Relaxed structures: TiNbMn4

In TiNbMn4, every Nb atom was replaced by V, Hf, Ta or W. Each began in the structure of TiNbMn4, and the atoms and the lattice relaxed within its symmetry.

TiNbMn4 (P-3m1), relaxed in PBEsol:
{"group": "P-3m1", "cell": {"a": 4.717, "c": 7.753}, "sites": [["Mn", "1a", 0, 0, 0], ["Mn", "1b", 0, 0, 0.5], ["Mn", "6i", 0.1717, 0.3433, 0.7523], ["Nb", "2d", "1/3", "2/3", 0.4334], ["Ti", "2d", "1/3", "2/3", 0.0587]]}

TiNbMn4 (P-3m1), relaxed in HSE06:
{"group": "P-3m1", "cell": {"a": 4.673, "c": 7.872}, "sites": [["Mn", "1a", 0, 0, 0], ["Mn", "1b", 0, 0, 0.5], ["Mn", "6i", 0.169, 0.338, 0.7514], ["Nb", "2d", "1/3", "2/3", 0.4341], ["Ti", "2d", "1/3", "2/3", 0.0578]]}

TiNbMn4 (P-3m1), relaxed in HSE03:
{"group": "P-3m1", "cell": {"a": 4.682, "c": 7.85}, "sites": [["Mn", "1a", 0, 0, 0], ["Mn", "1b", 0, 0, 0.5], ["Mn", "6i", 0.1698, 0.3396, 0.7517], ["Nb", "2d", "1/3", "2/3", 0.4352], ["Ti", "2d", "1/3", "2/3", 0.0578]]}

TiVMn4 (P-3m1), relaxed in HSE06:
{"group": "P-3m1", "cell": {"a": 4.595, "c": 7.666}, "sites": [["Mn", "1a", 0, 0, 0], ["Mn", "1b", 0, 0, 0.5], ["Mn", "6i", 0.1714, 0.3429, 0.7443], ["Ti", "2d", "1/3", "2/3", 0.062], ["V", "2d", "1/3", "2/3", 0.4412]]}

TiVMn4 (P-3m1), relaxed in HSE03:
{"group": "P-3m1", "cell": {"a": 4.61, "c": 7.628}, "sites": [["Mn", "1a", 0, 0, 0], ["Mn", "1b", 0, 0, 0.5], ["Mn", "6i", 0.1722, 0.3445, 0.7446], ["Ti", "2d", "1/3", "2/3", 0.0622], ["V", "2d", "1/3", "2/3", 0.4421]]}

TiHfMn4 (P-3m1), relaxed in HSE06:
{"group": "P-3m1", "cell": {"a": 4.682, "c": 8.143}, "sites": [["Hf", "2d", "1/3", "2/3", 0.4315], ["Mn", "1a", 0, 0, 0], ["Mn", "1b", 0, 0, 0.5], ["Mn", "6i", 0.1669, 0.3338, 0.7584], ["Ti", "2d", "1/3", "2/3", 0.0587]]}

TiHfMn4 (P-3m1), relaxed in HSE03:
{"group": "P-3m1", "cell": {"a": 4.686, "c": 8.136}, "sites": [["Hf", "2d", "1/3", "2/3", 0.4315], ["Mn", "1a", 0, 0, 0], ["Mn", "1b", 0, 0, 0.5], ["Mn", "6i", 0.1674, 0.3348, 0.7582], ["Ti", "2d", "1/3", "2/3", 0.0584]]}

TiWMn4 (P-3m1), relaxed in HSE03:
{"group": "P-3m1", "cell": {"a": 4.654, "c": 7.695}, "sites": [["Mn", "1a", 0, 0, 0], ["Mn", "1b", 0, 0, 0.5], ["Mn", "6i", 0.1723, 0.3445, 0.7478], ["Ti", "2d", "1/3", "2/3", 0.0587], ["W", "2d", "1/3", "2/3", 0.4345]]}

TiVMn4 (P-3m1), held on the lattice of TiNbMn4, relaxed in PBEsol:
{"group": "P-3m1", "cell": {"a": 4.717, "c": 7.753}, "sites": [["Mn", "1a", 0, 0, 0], ["Mn", "1b", 0, 0, 0.5], ["Mn", "6i", 0.1728, 0.3456, 0.7451], ["Ti", "2d", "1/3", "2/3", 0.0654], ["V", "2d", "1/3", "2/3", 0.4396]]}

TiVMn4 (P-3m1), held on the lattice of TiNbMn4, relaxed in HSE06:
{"group": "P-3m1", "cell": {"a": 4.673, "c": 7.872}, "sites": [["Mn", "1a", 0, 0, 0], ["Mn", "1b", 0, 0, 0.5], ["Mn", "6i", 0.1705, 0.341, 0.7439], ["Ti", "2d", "1/3", "2/3", 0.0633], ["V", "2d", "1/3", "2/3", 0.4438]]}

TiVMn4 (P-3m1), held on the lattice of TiNbMn4, relaxed in HSE03:
{"group": "P-3m1", "cell": {"a": 4.68, "c": 7.857}, "sites": [["Mn", "1a", 0, 0, 0], ["Mn", "1b", 0, 0, 0.5], ["Mn", "6i", 0.1712, 0.3423, 0.7442], ["Ti", "2d", "1/3", "2/3", 0.0634], ["V", "2d", "1/3", "2/3", 0.4443]]}
